Relaxed point defects in MoWTe4 (Cm)

Each is one defect in a periodic cell, named by the atoms that it adds and removes. Nearby atoms may have rearranged, and its site needn't be the most stable one. Unless it was free, the lattice is the bulk crystal's, which may come from another functional.

One W vacancy (Mo9Te36W8, charge -4, atomic moments summing to 1.6 μB), relaxed in r2SCAN+rVV10:
53
Lattice="0 10.6368 0 8.0843 5.3184 -6.0678 -5.4352 5.3184 -12.1657" pbc="T T T"
W 2.225 19.47 -15.253
W 2.227 12.423 -15.241
W 2.229 15.954 -15.215
Te 0.277 14.182 -14.508
Te 0.271 17.726 -14.52
Te 0.335 10.628 -14.408
Te 3.907 14.167 -14
Te 3.908 17.735 -13.993
Te 3.815 10.625 -13.914
Mo 1.819 14.168 -12.327
Mo 1.805 17.704 -12.34
Mo 1.779 10.634 -12.101
Te -0.109 15.951 -11.48
Te -0.093 12.455 -11.351
Te -0.075 8.792 -11.33
Te 3.382 15.938 -10.957
Te -3.793 7.079 -10.929
Te -3.805 10.639 -10.943
Te -3.786 14.199 -10.93
Te 3.329 8.792 -10.828
Te 3.351 12.459 -10.837
W 1.314 9.027 -8.955
W 1.309 12.238 -8.99
Te 6.606 8.864 -8.373
Te 6.611 12.421 -8.375
Te -0.455 14.239 -8.364
Te 6.559 15.959 -8.364
Te -0.499 7.066 -8.333
Te -0.745 10.634 -8.332
Te 2.838 14.222 -7.859
Te 2.859 7.072 -7.832
Te 3.083 10.653 -7.749
Mo 0.873 10.632 -6.137
Mo 0.856 3.57 -5.955
Mo 0.856 7.088 -5.944
Te -1.095 5.327 -5.328
Te 6.155 7.083 -5.331
Te -1.067 8.881 -5.329
Te 6.188 10.636 -5.33
Te -1.053 12.405 -5.33
Te 6.152 14.189 -5.341
Te 2.543 5.328 -4.795
Te 2.501 8.891 -4.808
Te 2.489 12.399 -4.815
W 0.437 5.319 -3.076
W 0.42 8.915 -3.043
W 0.419 12.371 -3.03
Te 2.053 3.54 -1.798
Te 2.049 7.108 -1.802
Te 2.081 10.644 -1.778
Mo -0.001 3.525 -0.022
Mo -0.001 7.113 -0.021
Mo -0.005 10.632 -0.034

One W vacancy (Mo9Te36W8, charge -2), relaxed in r2SCAN+rVV10:
53
Lattice="0 10.6368 0 8.0843 5.3184 -6.0678 -5.4352 5.3184 -12.1657" pbc="T T T"
W 2.218 12.411 -15.252
W 2.232 15.954 -15.208
W 2.217 19.458 -15.245
Te 0.295 14.177 -14.486
Te 0.263 17.72 -14.535
Te 0.335 10.619 -14.408
Te 3.902 14.148 -14.017
Te 3.901 17.729 -13.978
Te 3.796 10.614 -13.916
Mo 1.858 14.108 -12.284
Mo 1.771 17.702 -12.335
Mo 1.769 10.625 -12.075
Te -0.122 12.44 -11.392
Te -0.033 15.965 -11.434
Te -0.107 8.789 -11.349
Te 3.405 15.895 -11.001
Te -3.786 7.076 -10.924
Te -3.801 10.639 -10.934
Te 3.414 12.411 -10.856
Te -3.786 14.197 -10.919
Te 3.331 8.768 -10.845
W 1.317 12.201 -9.085
W 1.313 9.074 -8.998
Te 6.613 8.862 -8.361
Te 6.624 12.433 -8.362
Te -0.319 14.291 -8.389
Te 6.568 15.964 -8.351
Te -0.458 7.079 -8.296
Te -0.761 10.642 -8.345
Te 2.74 7.045 -7.876
Te 2.707 14.286 -7.905
Te 3.095 10.68 -7.761
Mo 0.873 10.648 -6.155
Mo 0.845 3.573 -5.909
Mo 0.829 7.1 -5.898
Te -1.121 5.325 -5.311
Te 6.148 7.082 -5.339
Te -1.077 8.912 -5.31
Te 6.19 10.632 -5.326
Te -1.059 12.4 -5.322
Te 6.153 14.187 -5.343
Te 2.547 5.337 -4.781
Te 2.506 8.91 -4.813
Te 2.498 12.396 -4.81
W 0.434 5.323 -3.079
W 0.434 8.929 -3.041
W 0.426 12.371 -3.032
Te 2.05 3.547 -1.795
Te 2.048 7.11 -1.796
Te 2.088 10.652 -1.764
Mo 0.004 3.523 -0.007
Mo 0.003 7.109 -0.007
Mo -0.001 10.637 -0.02

One W vacancy (Mo9Te36W8, charge -3, atomic moments summing to 0.9 μB), relaxed in r2SCAN+rVV10:
53
Lattice="0 10.6368 0 8.0843 5.3184 -6.0678 -5.4352 5.3184 -12.1657" pbc="T T T"
W 2.227 12.41 -15.25
W 2.235 15.952 -15.219
W 2.216 19.47 -15.25
Te 0.288 14.175 -14.511
Te 0.268 17.719 -14.527
Te 0.329 10.626 -14.409
Te 3.906 14.154 -14.01
Te 3.903 17.738 -13.994
Te 3.81 10.616 -13.913
Mo 1.828 14.149 -12.321
Mo 1.798 17.694 -12.341
Mo 1.774 10.63 -12.097
Te -0.094 15.929 -11.48
Te -0.101 12.448 -11.37
Te -0.088 8.787 -11.338
Te 3.4 15.931 -10.984
Te -3.785 7.075 -10.927
Te -3.797 10.637 -10.941
Te -3.788 14.199 -10.923
Te 3.317 8.781 -10.828
Te 3.376 12.439 -10.85
W 1.299 9.064 -8.965
W 1.318 12.191 -9.033
Te 6.618 8.862 -8.367
Te 6.615 12.431 -8.365
Te -0.368 14.271 -8.363
Te 6.562 15.966 -8.357
Te -0.433 7.052 -8.315
Te -0.778 10.659 -8.336
Te 2.712 14.27 -7.909
Te 2.787 7.047 -7.843
Te 3.105 10.643 -7.747
Mo 0.873 10.646 -6.151
Mo 0.849 3.566 -5.908
Mo 0.846 7.101 -5.906
Te -1.109 5.331 -5.312
Te 6.153 7.082 -5.336
Te -1.072 8.904 -5.317
Te 6.192 10.633 -5.329
Te -1.06 12.401 -5.323
Te 6.154 14.188 -5.345
Te 2.55 5.334 -4.78
Te 2.502 8.912 -4.803
Te 2.502 12.392 -4.814
W 0.437 5.328 -3.076
W 0.424 8.927 -3.038
W 0.428 12.367 -3.035
Te 2.053 3.545 -1.798
Te 2.049 7.114 -1.798
Te 2.089 10.648 -1.769
Mo 0.005 3.522 -0.014
Mo 0.003 7.11 -0.014
Mo -0.001 10.637 -0.03

One W vacancy (Mo9Te36W8, charge -1, atomic moments summing to 2.4 μB), relaxed in r2SCAN+rVV10:
53
Lattice="0 10.6368 0 8.0843 5.3184 -6.0678 -5.4352 5.3184 -12.1657" pbc="T T T"
W 2.225 12.435 -15.247
W 2.228 15.947 -15.187
W 2.215 19.455 -15.241
Te 0.268 14.178 -14.51
Te 0.26 17.713 -14.501
Te 0.336 10.631 -14.429
Te 3.911 14.167 -13.989
Te 3.906 17.735 -13.981
Te 3.805 10.624 -13.932
Mo 1.811 14.111 -12.325
Mo 1.805 17.749 -12.316
Mo 1.773 10.628 -12.105
Te -0.116 8.821 -11.368
Te -0.127 12.419 -11.393
Te 0.013 15.921 -11.371
Te -3.782 7.084 -10.921
Te -3.811 10.638 -10.933
Te 3.393 12.42 -10.871
Te -3.788 14.192 -10.915
Te 3.278 15.929 -10.912
Te 3.359 8.824 -10.848
W 1.321 12.148 -9.074
W 1.309 9.094 -9.028
Te 6.613 8.865 -8.372
Te 6.604 12.425 -8.366
Te -0.353 14.207 -8.373
Te -0.436 7.109 -8.324
Te -0.784 10.65 -8.342
Te 6.579 15.965 -8.341
Te 2.704 14.211 -7.924
Te 2.785 7.11 -7.849
Te 3.118 10.643 -7.752
Mo 8.079 5.318 -6.068
Mo 0.877 10.647 -6.15
Mo 0.848 3.493 -5.924
Mo 0.852 7.165 -5.943
Te -1.075 5.328 -5.343
Te 6.149 7.091 -5.336
Te -1.082 8.921 -5.306
Te 6.203 10.635 -5.321
Te -1.082 12.372 -5.314
Te 6.149 14.18 -5.337
Te 2.524 5.331 -4.82
Te 2.513 8.926 -4.787
Te 2.525 12.373 -4.8
W 0.435 5.331 -3.078
W 0.429 8.905 -3.034
W 0.434 12.384 -3.044
Te 2.062 3.554 -1.803
Te 2.061 7.104 -1.798
Te 2.074 10.647 -1.756
Mo 0.008 3.517 -0.023
Mo 0.006 7.117 -0.023

One Mo vacancy (Mo8Te36W9, charge -4, atomic moments summing to 1.5 μB), relaxed in r2SCAN+rVV10:
53
Lattice="0 10.6368 0 8.0843 5.3184 -6.0678 -5.4352 5.3184 -12.1657" pbc="T T T"
Mo 2.636 14.323 -18.073
Mo 2.635 17.573 -18.093
W 2.203 15.938 -15.271
W 2.18 8.907 -15.066
W 2.182 12.381 -15.057
Te 0.225 10.64 -14.417
Te 0.27 14.187 -14.45
Te 0.286 17.721 -14.449
Te 3.865 10.64 -13.882
Te 3.821 14.198 -13.929
Te 3.804 17.714 -13.937
Mo 1.759 10.629 -12.164
Mo 1.748 14.227 -12.151
Mo 1.745 17.689 -12.133
Te -0.164 8.854 -11.411
Te -0.153 12.422 -11.414
Te -0.2 15.954 -11.417
Te -3.904 7.039 -10.882
Te 3.386 8.852 -10.902
Te 3.38 12.424 -10.906
Te -3.917 14.246 -10.899
Te 3.412 15.958 -10.894
Te -3.677 10.638 -10.816
W 1.321 15.946 -9.155
W 1.323 8.836 -9.141
W 1.324 12.435 -9.137
Te -0.6 7.076 -8.375
Te -0.565 10.634 -8.371
Te -0.607 14.19 -8.387
Te 6.666 15.947 -8.445
Te 6.682 8.796 -8.288
Te 6.669 12.454 -8.299
Te 2.961 7.073 -7.874
Te 2.942 10.636 -7.886
Te 2.971 14.199 -7.877
Mo 0.901 7.102 -6.114
Mo 0.899 10.633 -6.078
Mo 0.898 14.152 -6.13
Te -1.057 8.854 -5.389
Te -1.062 12.412 -5.399
Te -0.997 5.308 -5.281
Te 6.271 7.024 -5.287
Te 6.024 10.633 -5.293
Te 6.302 14.262 -5.304
Te 2.59 8.843 -4.875
Te 2.589 12.421 -4.874
Te 2.495 5.306 -4.785
W 0.492 8.845 -3.214
W 0.483 12.394 -3.226
W 0.453 5.315 -2.984
Te 2.049 10.627 -1.86
Te 2.005 3.478 -1.716
Te 2.022 7.14 -1.72

One Mo vacancy (Mo8Te36W9, charge -2), relaxed in r2SCAN+rVV10:
53
Lattice="0 10.6368 0 8.0843 5.3184 -6.0678 -5.4352 5.3184 -12.1657" pbc="T T T"
Mo 2.644 14.379 -18.136
Mo 2.643 17.537 -18.139
W 2.208 15.923 -15.292
W 2.177 8.908 -15.017
W 2.165 12.377 -15
Te 0.2 10.63 -14.397
Te 0.256 14.199 -14.443
Te 0.292 17.701 -14.441
Te 3.879 10.638 -13.856
Te 3.834 14.201 -13.93
Te 3.805 17.694 -13.928
Mo 1.759 10.623 -12.165
Mo 1.757 14.235 -12.159
Mo 1.747 17.679 -12.127
Te -0.158 8.847 -11.401
Te -0.14 12.425 -11.407
Te -0.197 15.951 -11.408
Te -4.037 6.982 -10.939
Te 3.386 8.85 -10.894
Te 3.377 12.426 -10.902
Te -3.982 14.247 -10.878
Te 3.416 15.958 -10.885
Te -3.655 10.646 -10.82
W 1.327 8.837 -9.129
W 1.327 12.438 -9.125
W 1.324 15.946 -9.146
Te 6.665 15.978 -8.478
Te -0.605 7.077 -8.383
Te -0.562 10.635 -8.37
Te -0.61 14.192 -8.39
Te 6.637 8.814 -8.313
Te 6.652 12.473 -8.313
Te 2.961 7.071 -7.869
Te 2.946 10.64 -7.881
Te 2.975 14.202 -7.87
Mo 0.889 7.103 -6.115
Mo 0.902 10.635 -6.073
Mo 0.895 14.155 -6.128
Te -1.05 8.864 -5.377
Te -1.062 12.42 -5.427
Te -0.995 5.312 -5.274
Te 6.397 6.976 -5.288
Te 6.007 10.627 -5.302
Te 6.41 14.293 -5.305
Te 2.584 8.834 -4.893
Te 2.577 12.427 -4.864
Te 2.472 5.31 -4.781
W 0.516 8.83 -3.192
W 0.442 12.429 -3.223
W 0.44 5.319 -2.947
Te 2.046 10.625 -1.891
Te 2.021 3.474 -1.742
Te 2.058 7.136 -1.727

One Mo vacancy (Mo8Te36W9, charge -5, atomic moments summing to 0.8 μB), relaxed in r2SCAN+rVV10:
53
Lattice="0 10.6368 0 8.0843 5.3184 -6.0678 -5.4352 5.3184 -12.1657" pbc="T T T"
Mo 2.646 14.327 -18.061
Mo 2.635 17.579 -18.084
W 2.2 15.939 -15.268
W 2.168 8.897 -15.094
W 2.184 12.395 -15.076
Te 0.231 10.646 -14.432
Te 0.272 14.19 -14.447
Te 0.284 17.722 -14.442
Te 3.848 10.636 -13.902
Te 3.818 14.198 -13.923
Te 3.792 17.72 -13.938
Mo 1.752 10.628 -12.165
Mo 1.743 14.225 -12.144
Mo 1.744 17.694 -12.121
Te -0.18 8.855 -11.418
Te -0.164 12.422 -11.418
Te -0.205 15.954 -11.414
Te -3.84 7.091 -10.856
Te 3.39 8.858 -10.908
Te 3.382 12.418 -10.913
Te -3.948 14.279 -10.933
Te 3.409 15.956 -10.89
Te -3.679 10.646 -10.811
W 1.32 8.82 -9.161
W 1.321 12.448 -9.151
W 1.316 15.943 -9.15
Te -0.605 7.076 -8.374
Te -0.546 10.633 -8.352
Te -0.615 14.185 -8.388
Te 6.716 15.938 -8.401
Te 6.695 8.797 -8.284
Te 6.691 12.462 -8.296
Te 2.961 7.073 -7.878
Te 2.912 10.632 -7.879
Te 2.973 14.195 -7.879
Mo 0.905 7.119 -6.12
Mo 0.898 14.129 -6.135
Mo 0.891 10.631 -6.026
Te -1.07 8.847 -5.379
Te -1.084 12.415 -5.388
Te -0.984 5.306 -5.281
Te 6.272 7.032 -5.296
Te 6.033 10.638 -5.297
Te 6.181 14.182 -5.286
Te 2.625 8.83 -4.88
Te 2.61 12.424 -4.875
Te 2.495 5.304 -4.794
W 0.516 8.84 -3.239
W 0.496 12.394 -3.249
W 0.465 5.318 -2.98
Te 2.063 10.627 -1.875
Te 2.003 3.472 -1.714
Te 2.031 7.141 -1.711

One interstitial Te atom (Mo9Te37W9, charge -2), relaxed in r2SCAN+rVV10:
55
Lattice="0 10.6368 0 8.0843 5.3184 -6.0678 -5.4352 5.3184 -12.1657" pbc="T T T"
W 1.899 12.178 -15.355
W 1.888 16.035 -15.347
W 1.952 8.849 -15.194
Te 0.024 10.545 -14.377
Te 0.096 14.135 -14.345
Te 0.083 17.723 -14.33
Te 3.676 10.57 -14.066
Te 3.122 14.137 -14.002
Te 3.606 17.684 -14.031
Mo 1.717 10.468 -12.242
Mo 1.703 17.604 -12.048
Mo 1.604 14.404 -11.85
Te -0.158 8.819 -11.255
Te -0.118 12.357 -11.338
Te -0.432 16.033 -11.285
Te 3.375 12.393 -11.071
Te 3.695 15.948 -11.084
Te 3.506 8.821 -11.05
Te -4.029 7.027 -10.922
Te -3.993 10.594 -10.862
Te -4.048 14.146 -10.912
W 1.581 15.755 -9.458
W 1.596 9 -9.203
W 1.506 12.471 -9.123
Te 6.633 8.857 -8.468
Te 6.641 12.421 -8.492
Te 6.58 15.922 -8.504
Te -0.366 10.693 -8.362
Te 0.105 6.984 -8.292
Te -0.42 14.206 -8.32
Te -2.403 8.01 -8.174
Te 3.124 7.036 -7.928
Te 3.174 10.719 -7.885
Te 3.137 14.216 -7.839
Mo 7.916 15.953 -6.176
Mo 1.094 10.608 -6.083
Mo 7.932 12.319 -6.112
Mo 1.062 3.579 -5.999
Mo 7.887 8.84 -6.034
Mo 1.149 7.094 -5.86
Te 5.926 7.034 -5.458
Te -0.888 5.345 -5.396
Te 5.924 10.625 -5.443
Te -0.858 12.397 -5.402
Te 6.036 14.141 -5.39
Te -0.838 8.861 -5.342
Te 2.706 5.267 -4.676
Te 2.71 8.917 -4.682
Te 2.62 12.403 -4.718
W 0.5 5.321 -3.082
W 0.531 8.903 -3.02
W 0.468 12.347 -3.039
Te 1.96 3.525 -1.663
Te 2.029 7.074 -1.672
Te 2.058 10.646 -1.664

One interstitial Te atom (Mo9Te37W9, charge -1, atomic moments summing to 0.9 μB), loosely relaxed in r2SCAN+rVV10:
55
Lattice="0 10.6368 0 8.0843 5.3184 -6.0678 -5.4352 5.3184 -12.1657" pbc="T T T"
W 1.89 12.21 -15.351
W 1.886 16.065 -15.346
W 1.948 8.834 -15.172
Te 0.027 10.564 -14.367
Te 0.083 14.151 -14.368
Te 0.055 17.728 -14.334
Te 3.657 10.588 -14.062
Te 3.137 14.173 -14.036
Te 3.63 17.69 -14.032
Mo 1.709 10.537 -12.208
Mo 1.705 17.626 -12.092
Mo 1.588 14.312 -11.925
Te -0.149 8.826 -11.259
Te -0.168 12.35 -11.301
Te -0.346 16.015 -11.254
Te 3.497 8.831 -11.06
Te 3.596 15.927 -11.059
Te 3.389 12.401 -11.046
Te -4.04 7.036 -10.926
Te -3.999 10.605 -10.874
Te -4.053 14.153 -10.901
W 1.58 15.765 -9.305
W 1.599 8.99 -9.19
W 1.502 12.441 -9.111
Te 6.622 8.86 -8.477
Te 6.652 12.414 -8.502
Te 6.589 15.921 -8.511
Te -0.373 10.665 -8.353
Te 0.085 7.014 -8.278
Te -0.437 14.173 -8.342
Te -2.413 8.009 -8.178
Te 3.151 7.051 -7.915
Te 3.182 10.694 -7.878
Te 3.184 14.162 -7.857
Mo 7.906 15.948 -6.166
Mo 7.886 8.848 -6.053
Mo 1.1 10.592 -6.089
Mo 7.931 12.331 -6.115
Mo 1.081 14.221 -6.085
Mo 1.167 7.084 -5.875
Te 5.927 7.043 -5.459
Te -0.876 5.34 -5.408
Te 5.927 10.636 -5.446
Te -0.836 12.4 -5.403
Te 6.03 14.141 -5.37
Te -0.832 8.85 -5.349
Te 2.712 5.253 -4.687
Te 2.718 8.911 -4.683
Te 2.606 12.411 -4.73
W 0.504 5.302 -3.087
W 0.54 8.894 -3.03
W 0.469 12.364 -3.028
Te 1.975 3.528 -1.66
Te 2.03 7.069 -1.677
Te 2.051 10.645 -1.658

One interstitial Te atom (Mo9Te37W9, charge -3, atomic moments summing to 0.9 μB), relaxed in r2SCAN+rVV10:
55
Lattice="0 10.6368 0 8.0843 5.3184 -6.0678 -5.4352 5.3184 -12.1657" pbc="T T T"
W 1.921 16.013 -15.51
W 1.9 12.185 -15.354
W 1.957 8.841 -15.204
Te 0.032 10.529 -14.391
Te 0.119 14.163 -14.354
Te 0.165 17.665 -14.28
Te 3.668 10.561 -14.072
Te 3.09 14.18 -13.997
Te 3.547 17.642 -13.994
Mo 1.711 10.435 -12.231
Mo 1.699 7.007 -11.897
Mo 1.602 14.409 -11.793
Te -0.117 12.352 -11.35
Te -0.441 16.029 -11.258
Te -0.21 8.837 -11.242
Te 3.362 12.382 -11.073
Te 3.536 8.844 -11.023
Te 3.697 15.944 -11.044
Te -4.032 7.031 -10.923
Te -3.928 10.592 -10.907
Te -4.044 14.125 -10.911
W 1.57 15.757 -9.438
W 1.579 9.017 -9.224
W 1.493 12.485 -9.124
Te 6.645 8.851 -8.481
Te 6.654 12.424 -8.51
Te 6.579 15.92 -8.497
Te -0.375 10.707 -8.362
Te 0.096 7.002 -8.281
Te -0.428 14.213 -8.303
Te -2.43 8.022 -8.154
Te 3.105 7.052 -7.918
Te 3.156 10.727 -7.895
Te 3.128 14.219 -7.823
Mo 7.926 15.943 -6.182
Mo 7.898 8.851 -6.054
Mo 1.088 10.608 -6.08
Mo 7.943 12.299 -6.135
Mo 1.057 3.567 -5.982
Mo 1.141 7.108 -5.841
Te 5.945 7.035 -5.464
Te 5.89 10.621 -5.532
Te -0.888 5.346 -5.398
Te -0.867 12.39 -5.401
Te 6.047 14.123 -5.389
Te -0.85 8.87 -5.346
Te 2.709 5.269 -4.687
Te 2.717 8.925 -4.686
Te 2.629 12.395 -4.716
W 0.509 5.32 -3.096
W 0.536 8.919 -3.032
W 0.471 12.331 -3.048
Te 1.967 3.516 -1.684
Te 2.036 7.081 -1.696
Te 2.068 10.646 -1.662

One interstitial W atom (Mo9Te36W10, charge +4, atomic moments summing to 1.8 μB), relaxed in r2SCAN+rVV10:
55
Lattice="0 10.6368 0 8.0843 5.3184 -6.0678 -5.4352 5.3184 -12.1657" pbc="T T T"
W 2.253 12.375 -15.22
W 2.237 15.956 -15.202
W 2.259 19.492 -15.189
Te 0.315 10.639 -14.518
Te 0.343 14.163 -14.475
Te 0.312 17.713 -14.512
Te 3.87 14.17 -13.966
Te 3.874 10.631 -13.909
Te 3.862 17.718 -13.902
Mo -5.364 8.849 -12.181
Mo 1.761 10.695 -12.191
Mo -5.317 12.41 -12.159
Mo -5.317 15.953 -12.152
Mo 1.745 17.666 -12.182
Mo 1.783 14.189 -12.144
Te -0.111 8.875 -11.536
Te -0.167 12.443 -11.442
Te -0.182 15.922 -11.443
Te -3.722 7.127 -10.874
Te 3.322 8.868 -10.886
Te -3.748 10.592 -10.861
Te 3.417 12.415 -10.886
Te -3.725 14.182 -10.866
Te 3.417 15.969 -10.878
W -1.929 8.881 -9.602
W 1.319 12.419 -9.17
W 1.311 15.937 -9.176
W 1.224 8.872 -9.129
Te -0.591 14.177 -8.354
Te -0.582 6.999 -8.281
Te 6.654 8.859 -8.334
Te -0.584 10.74 -8.27
Te 6.683 12.403 -8.313
Te 6.689 15.95 -8.316
Te 2.894 7.115 -7.873
Te 2.902 10.622 -7.867
Te 2.953 14.186 -7.876
Mo 0.9 14.178 -6.076
Mo 0.872 7.112 -6.024
Mo 0.875 10.616 -6.02
Te 6.238 7.073 -5.352
Te -1.054 8.865 -5.25
Te 6.245 10.641 -5.347
Te 6.262 14.179 -5.345
Te -1.019 5.294 -5.249
Te -1.023 12.432 -5.25
Te 2.545 5.322 -4.823
Te 2.572 8.867 -4.823
Te 2.552 12.411 -4.825
W 0.511 1.782 -3.015
W 0.509 5.302 -3.004
W 0.514 8.854 -3.04
Te 2.162 3.543 -1.771
Te 2.159 7.094 -1.787
Te 2.154 10.633 -1.791

One interstitial W atom (Mo9Te36W10, charge +2), relaxed in r2SCAN+rVV10:
55
Lattice="0 10.6368 0 8.0843 5.3184 -6.0678 -5.4352 5.3184 -12.1657" pbc="T T T"
Mo 2.641 14.18 -18.172
W 2.21 12.424 -15.22
W 2.208 15.933 -15.226
W 2.209 19.502 -15.209
Te 0.299 10.65 -14.477
Te 0.273 14.182 -14.479
Te 0.3 17.714 -14.478
Te 3.817 17.712 -13.953
Te 3.824 10.655 -13.949
Te 3.842 14.186 -13.94
Mo 1.742 7.111 -12.166
Mo 1.747 10.611 -12.167
Mo -5.432 12.381 -12.164
Mo 1.751 14.178 -12.199
Te -0.307 8.867 -11.614
Te -0.178 12.418 -11.452
Te -0.18 15.946 -11.453
Te 3.526 8.863 -11.034
Te -3.789 7.089 -10.889
Te -3.785 10.639 -10.888
Te 3.381 12.419 -10.926
Te -3.807 14.185 -10.903
Te 3.378 15.949 -10.927
W 1.348 8.853 -9.582
W 1.302 12.451 -9.182
W 1.302 15.919 -9.179
Te -0.61 7.054 -8.417
Te -0.603 10.673 -8.415
Te -0.609 14.183 -8.351
Te 6.619 8.861 -8.297
Te 6.59 12.401 -8.331
Te 6.586 15.969 -8.334
Te 2.928 7.053 -7.906
Te 2.916 10.675 -7.92
Te 2.899 14.187 -7.841
W 1.013 8.86 -7.105
Mo 0.843 3.544 -5.983
Mo 0.838 6.705 -5.883
Mo 0.836 11.014 -5.881
Te -1.217 5.226 -5.25
Te 6.147 7.085 -5.317
Te -1.038 8.856 -5.267
Te 6.142 10.637 -5.32
Te -1.213 12.503 -5.257
Te 6.184 14.183 -5.326
Te 2.471 8.865 -4.768
Te 2.627 5.215 -4.702
Te 2.63 12.516 -4.709
W 0.429 5.324 -3.068
W 0.431 12.4 -3.072
W 0.422 8.868 -2.961
Te 2.066 7.078 -1.761
Te 2.072 10.659 -1.763
Te 2.017 3.546 -1.746
Mo 0.006 0.021 -0.006

One interstitial W atom (Mo9Te36W10, charge +3, atomic moments summing to 2.7 μB), relaxed in r2SCAN+rVV10:
55
Lattice="0 10.6368 0 8.0843 5.3184 -6.0678 -5.4352 5.3184 -12.1657" pbc="T T T"
W 2.242 12.372 -15.22
W 2.23 15.965 -15.202
W 2.25 19.494 -15.189
Te 0.31 10.637 -14.495
Te 0.342 14.166 -14.459
Te 0.31 17.718 -14.486
Te 3.856 14.17 -13.97
Te 3.873 10.63 -13.915
Te 3.861 17.723 -13.905
Mo -5.384 8.852 -12.186
Mo 1.78 10.699 -12.184
Mo -5.334 12.41 -12.161
Mo -5.336 15.949 -12.156
Mo 1.767 17.661 -12.167
Mo 1.796 14.185 -12.135
Te -0.112 8.875 -11.534
Te -0.156 12.44 -11.434
Te -0.168 15.926 -11.435
Te -3.745 7.127 -10.883
Te 3.329 8.868 -10.871
Te -3.767 10.594 -10.872
Te 3.439 12.412 -10.884
Te -3.736 14.181 -10.872
Te 3.44 15.965 -10.877
W -1.974 8.88 -9.604
W 1.347 12.414 -9.172
W 1.341 15.939 -9.177
W 1.229 8.869 -9.123
Te 6.648 8.862 -8.351
Te -0.568 14.177 -8.365
Te -0.596 6.979 -8.279
Te -0.594 10.755 -8.275
Te 6.677 12.406 -8.324
Te 6.68 15.95 -8.326
Te 2.904 7.121 -7.872
Te 2.914 10.608 -7.869
Te 2.968 14.183 -7.871
Mo 0.91 14.179 -6.078
Mo 0.893 7.117 -6.019
Mo 0.892 10.609 -6.022
Te -1.009 5.301 -5.269
Te 6.223 7.073 -5.349
Te -1.046 8.864 -5.269
Te 6.228 10.645 -5.342
Te -1.01 12.428 -5.269
Te 6.248 14.178 -5.338
Te 2.552 5.321 -4.817
Te 2.581 8.868 -4.815
Te 2.554 12.41 -4.818
W 0.503 1.779 -3.018
W 0.504 5.306 -3.015
W 0.507 8.858 -3.046
Te 2.146 3.544 -1.772
Te 2.148 7.096 -1.787
Te 2.145 10.632 -1.787

One interstitial Mo atom (Mo10Te36W9, charge +4, atomic moments summing to 1.8 μB), loosely relaxed in r2SCAN+rVV10:
55
Lattice="0 10.6368 0 8.0843 5.3184 -6.0678 -5.4352 5.3184 -12.1657" pbc="T T T"
W 2.17 12.344 -15.21
W 2.156 15.92 -15.196
W 2.178 19.46 -15.18
Te 0.237 10.607 -14.501
Te 0.26 14.131 -14.463
Te 0.237 17.679 -14.495
Te 3.794 10.598 -13.903
Te 3.778 14.136 -13.947
Te 3.781 17.685 -13.896
Mo 1.69 10.662 -12.178
Mo 1.675 17.634 -12.167
Mo -5.399 12.379 -12.148
Mo 1.706 14.161 -12.134
Mo -5.397 15.916 -12.148
Te -0.179 8.842 -11.524
Te -0.238 12.409 -11.425
Te -0.255 15.893 -11.427
Te -3.812 7.084 -10.869
Te 3.256 8.836 -10.88
Te -3.834 10.571 -10.856
Te 3.348 12.385 -10.885
Te -3.805 14.15 -10.856
Te 3.352 15.935 -10.875
Mo -2.014 8.846 -9.585
W 1.259 12.388 -9.16
W 1.252 15.902 -9.17
W 1.164 8.84 -9.119
Te -0.636 6.961 -8.265
Te 6.587 8.826 -8.33
Te -0.641 10.711 -8.256
Te 6.616 12.37 -8.312
Te -0.652 14.144 -8.342
Te 6.62 15.918 -8.315
Te 2.834 7.082 -7.867
Te 2.846 10.59 -7.861
Te 2.894 14.153 -7.869
Mo 8.08 8.822 -6.073
Mo 0.84 14.148 -6.067
Mo 0.818 7.082 -6.01
Mo 0.821 10.581 -6.01
Te 6.162 7.042 -5.345
Te 6.162 10.608 -5.339
Te 6.18 14.147 -5.335
Te -1.079 5.264 -5.244
Te -1.114 8.833 -5.246
Te -1.079 12.397 -5.244
Te 2.484 5.289 -4.812
Te 2.514 8.835 -4.809
Te 2.489 12.38 -4.814
W 0.444 5.267 -2.999
W 0.448 8.825 -3.031
W 0.447 12.386 -3.005
Te 2.09 3.511 -1.757
Te 2.083 7.061 -1.771
Te 2.083 10.601 -1.775

One interstitial Mo atom (Mo10Te36W9, charge +2), relaxed in r2SCAN+rVV10:
55
Lattice="0 10.6368 0 8.0843 5.3184 -6.0678 -5.4352 5.3184 -12.1657" pbc="T T T"
Mo 2.642 14.182 -18.169
W 2.212 12.425 -15.217
W 2.21 15.935 -15.224
W 2.212 19.502 -15.205
Te 0.302 10.651 -14.473
Te 0.275 14.183 -14.477
Te 0.303 17.715 -14.473
Te 3.824 10.656 -13.943
Te 3.846 14.188 -13.938
Te 3.819 17.713 -13.948
Mo -5.428 5.341 -12.168
Mo 1.744 7.114 -12.159
Mo 1.747 10.611 -12.159
Mo -5.431 12.381 -12.161
Mo 1.753 14.18 -12.198
Te -0.306 8.868 -11.608
Te -0.177 12.421 -11.453
Te -0.178 15.947 -11.452
Te 3.527 8.866 -11.026
Te -3.786 7.09 -10.887
Te -3.783 10.64 -10.886
Te 3.384 12.421 -10.925
Te -3.806 14.186 -10.9
Te 3.381 15.949 -10.925
W 1.348 8.853 -9.575
W 1.304 12.46 -9.185
W 1.304 15.916 -9.18
Te -0.604 7.055 -8.413
Te -0.597 10.675 -8.415
Te -0.61 14.184 -8.351
Te 6.621 8.862 -8.296
Te 6.589 12.401 -8.327
Te 6.586 15.971 -8.331
Te 2.923 7.055 -7.904
Te 2.91 10.676 -7.92
Te 2.903 14.188 -7.841
Mo 1.012 8.861 -7.097
Mo 0.845 3.544 -5.985
Mo 0.839 6.712 -5.883
Mo 0.837 11.009 -5.881
Te -1.214 5.228 -5.252
Te 6.148 7.087 -5.313
Te -1.035 8.856 -5.262
Te 6.143 10.638 -5.317
Te -1.211 12.502 -5.258
Te 6.186 14.184 -5.322
Te 2.468 8.866 -4.764
Te 2.626 5.216 -4.703
Te 2.63 12.515 -4.711
W 0.429 5.328 -3.068
W 0.433 12.399 -3.073
W 0.421 8.869 -2.953
Te 2.067 7.078 -1.759
Te 2.073 10.66 -1.761
Te 2.017 3.548 -1.746
